Relaxed point defects in AgONa3 (Pm-3m)

Each is one defect in a periodic cell, named by the atoms that it adds and removes. Nearby atoms may have rearranged, and its site needn't be the most stable one. Unless it was free, the lattice is the bulk crystal's, which may come from another functional.

One Ag vacancy (Ag9Na30O10, charge -1), relaxed in r2SCAN:
49
Lattice="9.1857 -4.5928 0 4.5928 9.1857 0 0 4.5928 9.1857" pbc="T T T"
Ag 4.579 4.58 0.012
Ag 9.154 4.565 0.046
Na 6.892 6.878 0.004
Na 9.193 -2.294 2.273
Na 2.289 0.002 2.271
Na 6.914 -0.008 2.289
O 2.306 2.289 2.291
Na 4.604 2.292 2.265
O 6.893 2.277 2.307
Na 9.183 2.275 2.286
O 11.481 2.315 2.303
Na 2.276 4.599 2.283
Na 6.888 4.593 2.285
Na 11.475 4.597 2.276
Na 4.587 6.896 2.282
O 6.882 6.903 2.296
Na 9.181 6.89 2.284
O 11.475 6.886 2.293
Ag 4.597 0 4.585
Ag 9.203 -0.023 4.584
Na 2.316 2.292 4.586
Na 6.904 2.276 4.591
Ag 4.621 4.58 4.582
Ag 9.164 4.609 4.588
Na 2.304 6.894 4.59
Na 6.881 6.912 4.586
Na 11.477 6.89 4.59
Ag 4.586 9.209 4.583
Na 6.91 0.003 6.905
O 2.311 2.3 6.885
Na 4.607 2.308 6.886
O 6.903 2.287 6.881
Na 9.193 2.282 6.902
Na 2.306 4.591 6.882
Na 6.9 4.599 6.886
Na 11.509 4.592 6.893
O 2.299 6.874 6.874
Na 4.597 6.914 6.887
O 6.889 6.913 6.868
Na 9.179 6.898 6.903
O 11.477 6.901 6.882
Na 6.868 9.196 6.886
Na 4.589 11.484 6.904
Ag 4.629 4.623 9.124
Na 6.892 2.311 9.174
Ag 9.204 4.602 9.159
Na 2.309 6.885 9.182
Na 6.898 6.891 9.181
Na 11.474 6.888 9.178

One O vacancy (Ag10Na30O9, charge +1, atomic moments summing to 0.3 μB), relaxed in r2SCAN:
49
Lattice="9.1857 -4.5928 0 4.5928 9.1857 0 0 4.5928 9.1857" pbc="T T T"
Na 6.877 6.827 0.046
Ag 9.28 -0.099 0.067
Ag 0.071 0.099 0.096
Ag 4.503 0.096 0.079
Ag 4.471 4.448 0.059
Na 9.004 -2.288 2.294
Na 6.889 0.001 2.297
Na 4.772 2.289 2.296
O 6.976 2.273 2.296
Na 9.216 2.333 2.293
O 11.503 2.387 2.273
Na 6.924 4.552 2.307
Na 11.445 4.632 2.283
Na 2.303 4.772 2.287
O 6.865 6.795 2.323
Na 9.152 6.847 2.301
Na 4.591 6.886 2.299
O 11.393 6.913 2.298
Na 6.88 9.002 2.314
Ag 9.27 -0.095 4.517
Ag 4.495 0.093 4.528
Na 11.493 2.356 4.547
Ag 4.519 4.49 4.498
Ag 4.712 9.328 4.537
Na 6.918 2.283 4.597
Ag 9.179 4.599 4.606
Na 6.88 6.817 4.614
Na 11.428 6.93 4.598
Na 2.312 2.299 4.794
Na 9.185 2.299 6.837
Na 11.482 4.617 6.841
O 2.3 6.89 6.78
Na 4.6 6.886 6.835
Na 6.869 0.012 6.881
Na 4.593 2.294 6.942
O 6.889 2.295 6.89
Na 2.295 4.593 6.891
Na 6.903 4.578 6.896
O 6.887 6.864 6.898
Na 9.183 6.886 6.892
O 11.479 6.91 6.885
Na 6.885 9.157 6.943
Na 4.583 11.485 6.942
O 6.883 11.479 7
Na 2.28 6.888 8.986
Na 6.859 2.308 9.184
Na 6.934 6.844 9.183
Na 11.487 6.955 9.169
Ag 9.193 9.177 9.168

One interstitial Na atom (Ag10Na31O10, charge +1), loosely relaxed in r2SCAN:
51
Lattice="9.1857 -4.5928 0 4.5928 9.1857 0 0 4.5928 9.1857" pbc="T T T"
Na 6.869 -2.202 0.01
Ag 9.18 0.026 0.009
Na 11.485 2.246 0
Na 2.247 2.425 0.022
Na 6.969 2.369 0.008
Ag 4.526 4.503 0.002
Ag 9.352 4.504 -0.001
Na 6.942 6.103 0.044
Ag 4.893 0.173 0.073
Ag 13.394 4.729 0.093
Na 4.589 6.939 2.233
O 6.895 6.923 2.158
Na 9.198 6.951 2.247
O 6.891 -2.261 2.307
Na 9.191 -2.276 2.304
Na 6.936 0.027 2.344
O 2.303 2.304 2.322
Na 4.598 2.315 2.306
O 6.897 2.309 2.323
Na 9.189 2.3 2.304
O 11.483 2.33 2.295
Na 2.289 4.619 2.345
Na 6.945 4.573 2.443
Na 11.416 4.633 2.359
Na 6.882 9.213 2.46
Ag 9.127 0 4.545
Ag 4.68 4.605 4.515
Ag 4.602 0.028 4.618
Na 2.307 2.267 4.628
Na 6.904 2.287 4.624
Na 11.482 2.431 4.567
Ag 9.187 4.618 4.619
Na 6.909 6.891 4.561
Na 11.472 6.899 4.6
Ag 4.593 9.219 4.623
Na 2.328 4.677 6.302
Na 6.891 9.2 6.778
Na 6.881 0.012 6.889
O 6.891 2.317 6.907
Na 9.184 2.279 6.917
Na 4.611 2.352 6.938
Na 6.939 4.624 6.884
Na 11.472 4.59 6.888
O 2.305 6.841 6.897
Na 4.613 6.873 6.894
O 6.903 6.92 6.871
Na 9.19 6.901 6.88
O 11.479 6.893 6.892
Na 4.574 11.537 6.93
O 2.299 2.447 7.071
Na 2.228 3.939 8.788

One interstitial Ag atom (Ag11Na30O10, charge +1), loosely relaxed in r2SCAN:
51
Lattice="9.1857 -4.5928 0 4.5928 9.1857 0 0 4.5928 9.1857" pbc="T T T"
Na 6.953 -2.34 0.032
Ag 9.195 -0.097 0.048
Ag 4.595 0.036 0.029
Na 6.928 2.316 0.023
Ag 9.233 4.602 0.015
Na 6.878 6.992 0.007
Na 11.23 2.081 0.139
Ag 0.764 0.806 0.763
O 2.118 2.115 2.122
Na 4.602 2.316 2.241
Na 4.601 6.936 2.241
Na 6.81 0.032 2.296
O 6.879 2.318 2.321
Na 2.253 4.586 2.345
Na 6.875 4.598 2.274
Na 11.568 4.59 2.265
Na 9.207 6.787 2.293
O 6.911 6.855 2.326
Na 9.167 2.31 2.391
O 11.471 2.282 2.356
O 11.465 6.913 2.355
Na 7.175 9.064 2.516
Na 9.079 -2.03 2.621
Ag 4.558 4.591 4.548
Ag 4.66 9.168 4.502
Ag 4.621 0.023 4.62
Na 2.382 2.283 4.581
Na 6.881 2.417 4.602
Na 6.942 6.805 4.626
Na 2.339 6.915 4.611
Na 11.466 6.947 4.649
Ag 9.172 0.056 4.726
Ag 9.271 4.636 4.681
Na 4.745 11.261 6.616
Na 6.652 0.176 6.711
Na 4.672 6.916 6.845
O 2.362 2.308 6.873
Na 4.618 2.45 6.946
O 6.918 2.382 6.901
Na 2.26 4.631 6.948
Na 11.555 4.65 6.869
O 2.365 6.948 6.866
O 6.959 6.91 6.908
Na 7.015 9.189 6.919
Na 9.232 2.301 6.991
Na 6.952 4.636 6.965
Na 9.235 6.921 6.987
O 11.715 7.123 7.099
Ag 13.086 8.411 8.471
Na 2.614 7.15 9.081
Ag 4.637 9.334 9.179

One interstitial Ag atom (Ag11Na30O10, charge -1), loosely relaxed in r2SCAN:
51
Lattice="9.1857 -4.5928 0 4.5928 9.1857 0 0 4.5928 9.1857" pbc="T T T"
Na 6.872 2.317 0.002
Ag 4.669 4.692 0.027
Na 6.912 6.904 0.049
Ag 2.283 0.546 0.612
Na 9.179 -2.366 2.209
Na 6.913 -0.027 2.231
Na 4.572 2.212 2.233
Na 11.432 4.589 2.236
O 2.282 2.264 2.304
O 6.872 2.264 2.311
Na 9.166 2.273 2.289
O 11.462 2.302 2.307
Na 2.274 4.621 2.334
Na 6.876 4.555 2.262
Na 4.583 6.922 2.291
Na 9.168 6.91 2.286
O 11.474 6.874 2.3
O 6.875 6.833 2.435
Na 6.898 9.028 3.064
Ag 9.15 -0.002 4.582
Na 6.873 2.309 4.585
Na 11.459 2.286 4.562
Na 2.255 2.429 4.621
Ag 4.577 4.556 4.573
Ag 9.166 4.566 4.565
Na 11.483 6.937 4.551
Ag 4.704 0.027 4.703
Na 6.858 6.652 4.683
Ag 4.481 9.214 4.677
Na 11.41 4.678 6.747
O 6.875 2.291 6.843
O 11.449 6.918 6.82
O 2.282 6.995 6.804
O 2.272 2.306 6.877
Na 4.573 2.338 6.9
Na 9.171 2.268 6.901
Na 2.283 4.643 6.946
Na 6.904 4.572 6.948
Na 4.575 6.875 6.919
O 6.872 6.897 6.898
Na 9.161 6.934 6.892
Na 6.865 9.2 6.899
Na 4.566 11.536 6.905
Na 11.445 9.198 6.952
Na 2.282 7.561 9.01
Ag 4.836 4.553 9.139
Ag 13.506 9.121 9.127
Na 6.862 2.266 9.164
Ag 9.065 4.679 9.164
Na 11.443 6.866 9.16
Ag 9.155 9.192 9.181

One interstitial O atom (Ag10Na30O11, charge +2), loosely relaxed in r2SCAN:
51
Lattice="9.1857 -4.5928 0 4.5928 9.1857 0 0 4.5928 9.1857" pbc="T T T"
Ag 9.376 -0.186 0.587
Na 8.906 -2.8 2.271
Na 6.764 -0.021 2.296
O 2.418 2.211 2.27
Na 4.731 2.301 2.282
O 6.967 2.272 2.284
Na 9.215 2.386 2.293
O 11.504 2.392 2.294
O 1.32 3.271 2.299
Na 6.885 4.596 2.277
Na 11.259 4.605 2.292
Na 2.819 4.847 2.293
O 6.862 6.866 2.281
Na 9.116 6.874 2.274
O 11.358 6.881 2.278
Na 4.619 7.083 2.293
Na 6.959 9.092 2.29
Ag 9.317 -0.228 4.026
Ag 4.586 0.038 4.57
Na 2.338 2.285 4.605
Na 6.923 2.307 4.585
Na 11.504 2.39 4.589
Ag 4.63 4.589 4.622
Ag 9.148 4.596 4.646
Na 6.885 6.861 4.588
Na 11.377 6.877 4.587
Ag 4.63 9.219 4.649
Na 4.587 11.465 6.85
Na 6.85 0.025 6.888
O 2.279 2.326 6.86
Na 4.595 2.31 6.87
O 6.909 2.321 6.884
Na 9.185 2.308 6.88
Na 2.33 4.608 6.868
Na 6.876 4.602 6.878
Na 11.49 4.612 6.875
O 2.274 6.902 6.867
Na 4.595 6.888 6.893
O 6.893 6.878 6.887
Na 9.178 6.918 6.881
O 11.474 6.913 6.884
Na 6.91 9.192 6.874
Ag 9.212 0.008 9.092
Na 2.333 6.863 9.127
Ag 4.602 9.172 9.117
Ag 9.139 9.179 9.133
Na 6.785 2.274 9.167
Ag 4.585 4.622 9.181
Na 6.915 6.898 9.175
Na 11.503 6.986 9.177
Na 6.876 11.468 9.158

One interstitial O atom (Ag10Na30O11, charge +4), loosely relaxed in r2SCAN:
51
Lattice="9.1857 -4.5928 0 4.5928 9.1857 0 0 4.5928 9.1857" pbc="T T T"
Ag 4.707 -0.112 0.01
Na 6.843 2.24 0.014
Ag 10.448 -0.296 0.142
Ag 4.065 4.485 0.07
O 2.391 2.872 1.722
Na 6.814 8.897 1.881
Na 9.224 -2.296 2.283
O 6.937 -2.244 2.291
Na 6.891 -0.002 2.294
O 6.853 2.238 2.297
Na 4.57 2.283 2.299
Na 9.182 2.414 2.316
O 11.496 2.444 2.298
Na 6.893 4.507 2.309
Na 11.483 4.676 2.29
O 6.883 6.738 2.287
Na 9.198 6.772 2.257
Na 4.596 6.892 2.293
Na 2.383 4.881 2.71
O 2.223 1.736 2.85
Ag 5.126 9.29 4.52
Ag 7.926 9.53 4.47
Ag 9.065 0.114 4.577
Na 6.909 2.37 4.594
Na 11.441 2.432 4.589
Ag 9.212 4.63 4.594
Na 6.9 6.69 4.587
Na 11.527 6.934 4.574
Ag 4.604 4.516 4.656
Na 2.053 2.769 4.822
Na 11.54 4.653 6.672
Na 9.199 2.29 6.823
Na 4.62 6.849 6.79
O 2.315 6.946 6.825
Na 6.895 0.034 6.915
O 6.891 2.295 6.888
Na 2.313 4.584 6.899
Na 6.884 4.56 6.861
O 6.909 6.844 6.913
Na 9.187 6.879 6.892
O 11.465 6.931 6.862
O 6.874 11.408 6.94
Na 4.581 2.294 6.952
Na 4.57 11.507 6.994
Na 6.836 9.12 7.113
Na 2.513 6.414 8.947
Ag 9.189 0.056 9.13
Na 6.868 2.213 9.182
Na 11.495 7.109 9.184
Ag 9.16 9.134 9.182
Na 6.929 11.339 9.183

One interstitial O atom (Ag10Na30O11, charge -2), relaxed in r2SCAN:
51
Lattice="9.1857 -4.5928 0 4.5928 9.1857 0 0 4.5928 9.1857" pbc="T T T"
Ag 4.62 4.631 0.008
Ag 4.607 9.185 0.016
Na 9.217 -2.348 2.273
O 6.848 -2.212 2.275
Na 2.249 0.022 2.258
Na 6.926 0.031 2.26
Na 4.635 2.349 2.255
O 6.913 2.317 2.269
Na 9.193 2.304 2.281
O 11.434 2.266 2.278
O 2.396 2.37 2.27
Na 2.323 4.613 2.268
Na 6.91 4.601 2.284
Na 11.589 4.615 2.289
O 6.981 6.845 2.274
Na 9.209 6.912 2.264
Na 4.615 6.983 2.274
O 4.62 9.206 2.265
Ag 9.211 0.006 4.536
Ag 4.63 9.228 4.517
Ag 4.626 0.039 4.562
Na 2.321 2.291 4.567
Na 6.925 2.301 4.575
Ag 4.616 4.609 4.587
Ag 9.203 4.594 4.595
Na 2.321 6.917 4.568
Na 6.884 6.923 4.56
Na 11.527 6.914 4.57
Na 11.61 4.616 6.802
Na 4.614 7.016 6.801
Na 6.807 9.214 6.802
Na 7.023 0.023 6.927
Na 9.213 2.234 6.924
O 2.375 2.315 6.864
Na 4.626 2.301 6.856
O 6.898 2.332 6.864
Na 2.225 4.608 6.924
Na 6.919 4.612 6.858
O 2.321 6.911 6.867
O 6.929 6.9 6.864
Na 9.204 6.919 6.872
O 11.451 6.914 6.869
Na 4.614 11.501 6.856
Ag 4.63 4.641 9.131
Ag 9.212 4.626 9.141
Na 6.894 6.923 9.15
Na 6.936 2.297 9.173
Na 2.326 6.892 9.166
Na 11.519 6.925 9.168
Ag 9.207 9.191 9.163
Na 6.905 11.499 9.165

One interstitial O atom (Ag10Na30O11, charge +1, atomic moments summing to 0.5 μB), loosely relaxed in r2SCAN:
51
Lattice="9.1857 -4.5928 0 4.5928 9.1857 0 0 4.5928 9.1857" pbc="T T T"
Ag 9.379 -0.192 0.44
Na 8.898 -2.758 2.301
Na 6.839 -0.025 2.295
O 2.452 2.202 2.269
Na 4.734 2.296 2.285
O 6.959 2.281 2.286
Na 9.221 2.313 2.295
O 11.512 2.413 2.289
O 1.337 3.252 2.307
Na 6.896 4.591 2.282
Na 11.255 4.611 2.294
Na 2.769 4.863 2.302
O 6.859 6.867 2.278
Na 9.113 6.883 2.284
O 11.342 6.876 2.28
Na 4.617 7.083 2.29
Na 6.948 9.097 2.298
Ag 9.325 -0.189 4.183
Ag 4.567 0.033 4.566
Na 2.31 2.316 4.584
Na 6.968 2.268 4.588
Na 11.484 2.37 4.591
Ag 4.644 4.591 4.621
Ag 9.15 4.605 4.621
Na 6.89 6.861 4.589
Na 11.384 6.902 4.588
Ag 4.613 9.196 4.647
Na 6.885 0.023 6.824
Na 2.286 4.613 6.84
Na 4.576 11.493 6.837
O 2.277 2.321 6.857
Na 4.588 2.307 6.85
O 6.889 2.316 6.883
Na 9.182 2.292 6.865
Na 6.928 4.598 6.918
Na 11.452 4.616 6.898
O 2.286 6.911 6.875
Na 4.589 6.877 6.9
O 6.883 6.888 6.883
Na 9.176 6.88 6.909
O 11.469 6.912 6.878
Na 6.908 9.195 6.863
Ag 9.202 0.005 9.118
Na 2.314 6.886 9.145
Ag 4.618 9.18 9.122
Ag 9.147 9.196 9.126
Na 6.791 2.3 9.164
Ag 4.562 4.619 9.18
Na 6.959 6.861 9.178
Na 11.489 6.971 9.166
Na 6.874 11.473 9.151

One interstitial O atom (Ag10Na30O11, charge +3, atomic moments summing to 0.4 μB), loosely relaxed in r2SCAN:
51
Lattice="9.1857 -4.5928 0 4.5928 9.1857 0 0 4.5928 9.1857" pbc="T T T"
Ag 4.674 -0.068 0.004
Na 6.859 2.243 0.01
Ag 4.002 4.511 0.048
Na 6.908 6.721 0.001
Ag 10.13 -0.211 0.158
O 2.375 2.794 1.833
Na 6.83 8.892 1.895
Na 9.242 -2.303 2.269
O 6.943 -2.249 2.302
Na 6.977 -0.002 2.25
O 6.864 2.242 2.301
Na 4.578 2.288 2.318
Na 9.195 2.378 2.275
O 11.516 2.464 2.292
Na 6.866 4.508 2.273
Na 11.497 4.681 2.279
O 6.902 6.739 2.29
Na 9.209 6.804 2.276
Na 4.607 6.889 2.273
Na 2.379 4.88 2.599
O 2.236 1.684 2.889
Ag 5.145 9.262 4.508
Ag 7.921 9.454 4.505
Ag 9.113 0.122 4.596
Na 6.916 2.378 4.59
Na 11.464 2.433 4.563
Ag 4.594 4.543 4.639
Ag 9.221 4.615 4.575
Na 6.891 6.657 4.585
Na 11.54 6.93 4.578
Na 2.089 2.735 4.828
Na 11.513 4.632 6.744
Na 9.213 2.319 6.844
O 2.337 6.919 6.779
Na 4.627 6.864 6.796
O 11.475 6.933 6.847
Na 6.899 0.028 6.902
Na 4.591 2.295 6.946
O 6.894 2.29 6.882
Na 2.317 4.591 6.914
Na 6.94 4.561 6.904
O 6.922 6.847 6.9
Na 9.202 6.834 6.94
O 6.886 11.422 6.953
Na 4.566 11.491 6.972
Na 6.793 9.124 7.126
Na 2.448 6.584 8.95
Ag 9.192 0.042 9.124
Na 6.914 2.261 9.182
Na 11.48 7.055 9.175
Ag 9.182 9.162 9.172

Na in place of one Ag atom (Ag9Na31O10, charge +1, atomic moments summing to 0.3 μB), relaxed in r2SCAN:
50
Lattice="9.1857 -4.5928 0 4.5928 9.1857 0 0 4.5928 9.1857" pbc="T T T"
Na 6.444 -1.713 0.007
Na 6.912 2.273 0.012
Na 2.304 2.373 0.002
Ag 4.621 4.557 0.005
Ag 9.312 4.577 0.014
O 6.976 -2.426 2.087
Na 9.211 2.237 2.293
O 11.515 2.247 2.296
O 2.327 2.264 2.3
Na 4.628 2.273 2.306
O 6.923 2.261 2.329
Na 2.35 4.556 2.311
Na 6.907 4.559 2.303
Na 9.193 6.837 2.292
Na 4.623 6.854 2.271
O 6.914 6.865 2.294
Na 6.889 9.16 2.283
Na 9.246 -2.237 2.419
Na 6.941 -0.018 2.369
Na 11.383 4.495 2.474
Na 11.508 6.823 4.548
Ag 9.19 9.136 4.548
Ag 9.208 -0.021 4.63
Na 2.344 2.255 4.604
Na 6.904 2.273 4.624
Ag 4.645 4.54 4.619
Ag 9.164 4.583 4.596
Na 2.359 6.82 4.595
Na 6.903 6.873 4.591
Ag 4.613 9.162 4.569
Na 11.398 9.097 6.681
Na 9.252 2.363 6.78
Na 6.934 4.582 6.846
Na 4.617 2.24 6.88
Na 2.306 4.568 6.905
Na 11.526 4.571 6.851
Na 9.207 6.848 6.887
O 2.324 6.861 6.887
Na 4.626 6.893 6.884
O 6.919 6.86 6.884
O 11.509 6.852 6.865
Na 6.91 9.151 6.919
Na 4.625 11.439 6.898
O 6.925 11.451 6.892
O 6.993 2.171 7.107
Na 8 0.962 9.18
Ag 9.169 4.501 9.179
Ag 4.41 4.796 9.174
Na 11.459 6.752 9.175
Na 6.904 11.456 9.184

Na in place of one O atom (Ag10Na31O9, charge +1), relaxed in r2SCAN:
50
Lattice="9.1857 -4.5928 0 4.5928 9.1857 0 0 4.5928 9.1857" pbc="T T T"
Ag 9.342 -0.232 0.134
Ag 4.447 4.393 0.086
Na 6.822 6.786 0.064
Ag 4.335 0.23 0.162
Ag 0.221 0.274 0.243
Na 2.045 1.997 2.004
Na 9.248 2.263 2.237
O 11.526 2.45 2.201
Na 11.445 4.663 2.234
Na 6.707 -0.014 2.276
O 7.04 2.196 2.279
Na 6.95 4.431 2.296
Na 2.359 4.881 2.313
O 6.824 6.61 2.33
Na 9.071 6.64 2.251
Na 4.598 6.903 2.282
O 11.216 6.923 2.292
Na 4.887 2.344 2.385
Na 8.727 -2.114 2.452
Na 7.062 8.704 2.498
Na 11.487 2.413 4.438
Ag 4.842 9.474 4.393
Ag 9.277 -0.098 4.526
Ag 4.553 4.473 4.5
Ag 4.471 0.147 4.584
Na 6.953 2.245 4.614
Ag 9.153 4.538 4.588
Na 6.89 6.646 4.637
Na 11.25 6.982 4.604
Na 2.369 2.397 4.912
O 2.305 6.902 6.595
Na 11.533 4.64 6.669
Na 4.627 6.886 6.695
Na 9.172 2.286 6.786
Na 6.892 -0.002 6.89
O 6.885 2.278 6.904
Na 6.883 4.55 6.913
Na 2.273 4.618 6.887
O 6.893 6.85 6.892
Na 9.174 6.866 6.91
O 11.47 6.897 6.863
Na 4.575 11.485 6.934
Na 4.596 2.325 6.986
Na 6.87 9.155 6.952
O 6.881 11.504 7.063
Na 2.368 7.065 8.689
Na 11.492 6.932 9.126
Ag 9.193 9.13 9.131
Na 6.825 2.301 9.176
Na 6.914 6.802 9.16

Ag in place of one Na atom (Ag11Na29O10, charge +2, atomic moments summing to 1.1 μB), relaxed in r2SCAN:
50
Lattice="9.1857 -4.5928 0 4.5928 9.1857 0 0 4.5928 9.1857" pbc="T T T"
Ag 4.592 -0.005 0.027
Ag 4.555 4.556 0.011
Ag 9.217 4.614 0.015
Ag 9.191 -4.344 0.265
Ag 9.2 -0.266 0.25
O 7.054 -2.288 2.289
Ag 9.188 -2.305 2.286
Na 6.85 0.028 2.288
O 2.136 2.288 2.298
Na 4.591 2.286 2.3
O 6.896 2.296 2.293
Na 9.186 2.333 2.287
O 11.484 2.296 2.293
Na 2.342 4.608 2.285
Na 6.893 4.592 2.293
Na 11.439 4.577 2.303
Na 4.596 6.848 2.299
O 6.886 6.887 2.292
Na 9.191 6.892 2.284
Na 6.925 9.155 2.299
Ag 9.181 -0.25 4.322
Ag 4.582 9.45 4.335
Ag 4.597 -0.001 4.556
Na 2.327 2.282 4.621
Na 6.867 2.313 4.585
Ag 4.564 4.571 4.565
Ag 9.23 4.624 4.57
Na 2.316 6.885 4.589
Na 6.909 6.879 4.592
Na 11.45 6.892 4.62
Na 9.19 2.295 6.829
Na 4.594 2.297 6.883
O 6.912 2.301 6.873
Na 2.322 4.584 6.889
Na 6.897 4.6 6.873
Na 11.485 4.593 6.884
O 2.285 6.872 6.874
Na 4.593 6.883 6.873
O 6.89 6.89 6.887
Na 9.185 6.896 6.898
O 11.493 6.906 6.897
Na 6.879 9.181 6.9
Na 11.457 9.195 6.886
Na 4.589 11.486 6.945
O 6.869 11.477 6.895
Na 6.861 2.304 9.149
Na 2.336 6.888 9.154
Na 6.873 6.901 9.183
Na 11.466 6.894 9.182
Na 6.913 11.463 9.183

Ag in place of one Na atom (Ag11Na29O10, charge +4), relaxed in r2SCAN:
50
Lattice="9.1857 -4.5928 0 4.5928 9.1857 0 0 4.5928 9.1857" pbc="T T T"
Ag 4.592 -0.014 0.023
Ag 9.226 4.59 0.017
Ag 9.22 -4.293 0.341
Ag 9.219 -0.332 0.289
O 7.099 -2.297 2.279
Ag 9.184 -2.3 2.282
Na 2.394 -0.039 2.299
Na 6.8 0.029 2.27
O 2.087 2.285 2.289
Na 4.62 2.298 2.288
O 6.917 2.287 2.284
Na 9.189 2.338 2.266
O 11.483 2.288 2.285
Na 2.369 4.606 2.295
Na 6.9 4.587 2.294
Na 11.403 4.563 2.291
Na 4.593 6.817 2.293
O 6.865 6.887 2.287
Na 9.163 6.864 2.284
Ag 9.15 -0.305 4.246
Ag 4.56 9.478 4.251
Ag 4.596 -0.007 4.546
Ag 4.553 4.576 4.547
Na 2.358 2.287 4.614
Na 6.858 2.323 4.577
Ag 9.25 4.621 4.578
Na 2.314 6.88 4.579
Na 6.911 6.853 4.591
Na 11.417 6.885 4.617
Na 9.195 2.308 6.827
Na 6.874 4.596 6.841
Na 4.592 2.285 6.875
O 6.935 2.288 6.868
Na 2.35 4.577 6.876
Na 11.489 4.583 6.885
Na 4.592 6.845 6.881
O 2.27 6.851 6.863
O 6.891 6.884 6.879
Na 9.189 6.914 6.873
O 11.509 6.91 6.894
Na 6.912 9.174 6.905
Na 11.434 9.189 6.895
Na 4.585 11.45 6.906
O 6.844 11.477 6.887
Na 6.827 2.28 9.137
Na 2.374 6.87 9.139
Na 6.865 6.912 9.169
Na 11.458 6.876 9.178
Ag 4.535 9.138 9.176
Na 6.921 11.442 9.18

Ag in place of one Na atom (Ag11Na29O10, charge +3, atomic moments summing to 0.5 μB), relaxed in r2SCAN:
50
Lattice="9.1857 -4.5928 0 4.5928 9.1857 0 0 4.5928 9.1857" pbc="T T T"
Ag 4.618 -0.016 0.028
Ag 9.201 4.589 0.009
Ag 9.198 -4.362 0.25
Ag 9.217 -0.331 0.289
O 7.085 -2.304 2.277
Ag 9.185 -2.303 2.29
Na 2.349 -0.031 2.278
Na 6.848 0.021 2.308
O 2.1 2.288 2.286
Na 4.608 2.273 2.295
O 6.906 2.291 2.28
Na 9.189 2.321 2.299
O 11.484 2.286 2.286
Na 2.349 4.604 2.309
Na 6.899 4.588 2.292
Na 11.426 4.56 2.26
Na 4.595 6.841 2.273
O 6.877 6.884 2.292
Na 9.175 6.894 2.273
Ag 9.178 -0.246 4.321
Ag 4.56 9.495 4.261
Ag 4.572 -0.005 4.539
Na 2.341 2.306 4.614
Na 6.877 2.276 4.578
Ag 4.579 4.577 4.554
Ag 9.261 4.633 4.575
Na 2.286 6.842 4.581
Na 6.915 6.86 4.589
Na 11.431 6.912 4.617
Na 9.191 2.249 6.808
Na 6.867 4.598 6.849
Na 6.89 0.009 6.876
Na 4.592 2.284 6.876
O 6.919 2.308 6.869
Na 2.298 4.564 6.878
Na 11.49 4.585 6.884
Na 4.591 6.843 6.884
O 2.285 6.864 6.861
O 6.89 6.884 6.879
Na 9.188 6.924 6.87
O 11.493 6.897 6.894
Na 6.92 9.172 6.905
Na 4.589 11.513 6.934
O 6.861 11.455 6.886
Na 6.84 2.268 9.137
Na 2.346 6.84 9.135
Na 6.859 6.904 9.171
Na 11.492 6.914 9.18
Ag 4.525 9.127 9.176
Na 6.907 11.474 9.18

Ag in place of one Na atom (Ag11Na29O10, charge +1, atomic moments summing to 0.7 μB), relaxed in r2SCAN:
50
Lattice="9.1857 -4.5928 0 4.5928 9.1857 0 0 4.5928 9.1857" pbc="T T T"
Ag 4.601 -0.004 0.031
Ag 4.552 4.548 0.019
Ag 9.206 4.621 0.011
Ag 9.182 -4.466 0.154
Ag 9.191 -0.194 0.173
O 7.049 -2.293 2.29
Ag 9.188 -2.297 2.291
Na 6.911 0.023 2.302
O 2.141 2.29 2.295
Na 4.583 2.28 2.298
O 6.888 2.301 2.292
Na 9.189 2.326 2.292
O 11.484 2.296 2.294
Na 2.287 4.608 2.306
Na 6.892 4.592 2.292
Na 11.496 4.575 2.283
Na 4.592 6.857 2.293
O 6.893 6.882 2.295
Na 9.197 6.897 2.29
Na 6.86 9.159 2.291
Ag 9.19 -0.133 4.428
Ag 4.587 9.378 4.409
Ag 4.589 -0.002 4.552
Na 2.277 2.299 4.618
Na 6.898 2.279 4.587
Ag 4.577 4.566 4.568
Ag 9.231 4.632 4.56
Na 2.305 6.876 4.592
Na 6.891 6.897 4.591
Na 11.505 6.92 4.616
Na 9.191 2.258 6.821
Na 6.924 -0.001 6.886
Na 4.595 2.296 6.883
O 6.902 2.3 6.874
Na 2.266 4.597 6.889
Na 6.911 4.593 6.884
Na 11.486 4.593 6.885
O 2.296 6.887 6.878
Na 4.595 6.9 6.872
O 6.891 6.89 6.887
Na 9.185 6.875 6.898
O 11.484 6.892 6.894
Na 6.87 9.189 6.89
Na 4.59 11.52 6.943
O 6.881 11.481 6.895
Na 6.911 2.292 9.154
Na 2.273 6.856 9.156
Na 6.892 6.881 9.183
Na 11.478 6.902 9.183
Na 6.881 11.497 9.184

Ag in place of one O atom (Ag11Na30O9, charge +1), loosely relaxed in r2SCAN:
50
Lattice="9.1857 -4.5928 0 4.5928 9.1857 0 0 4.5928 9.1857" pbc="T T T"
Na 6.838 6.818 0.078
Ag 4.051 0.387 0.254
Ag 0.366 0.245 0.375
Ag 2.06 1.764 2.099
Na 6.53 -0.023 2.236
Na 9.219 2.256 2.238
O 11.526 2.355 2.205
Na 11.571 4.607 2.234
Na 2.323 4.746 2.247
Na 9.133 6.416 2.213
Na 8.772 -1.857 2.285
O 6.969 2.174 2.283
Na 6.918 4.388 2.264
O 6.873 6.552 2.343
Na 4.629 6.861 2.293
O 11.263 6.894 2.269
Na 4.792 2.401 2.396
Na 7.396 8.562 2.733
Ag 4.942 9.568 4.123
Na 11.487 2.312 4.446
Ag 9.226 -0.021 4.583
Na 6.956 2.242 4.611
Ag 4.549 4.523 4.563
Ag 9.177 4.49 4.591
Na 6.866 6.56 4.646
Na 11.331 6.976 4.564
Ag 4.615 0.155 4.78
Na 2.381 2.426 4.875
Na 11.568 4.653 6.576
O 2.287 6.936 6.64
Na 9.159 2.301 6.802
Na 4.582 6.927 6.756
O 11.49 6.897 6.839
Na 6.925 0.001 6.926
O 6.868 2.289 6.908
O 6.858 6.845 6.882
Na 9.171 6.864 6.869
Na 6.835 9.164 6.887
Na 4.593 11.498 6.896
Na 4.576 2.343 7.048
Na 2.246 4.642 6.954
Na 6.84 4.557 6.959
O 6.875 11.51 7.047
Na 2.206 7.29 8.752
Na 11.533 6.913 9.121
Ag 9.19 9.064 9.079
Na 6.849 2.257 9.173
Ag 9.168 4.62 9.152
Na 6.852 6.807 9.16
Ag 4.531 9.065 9.182
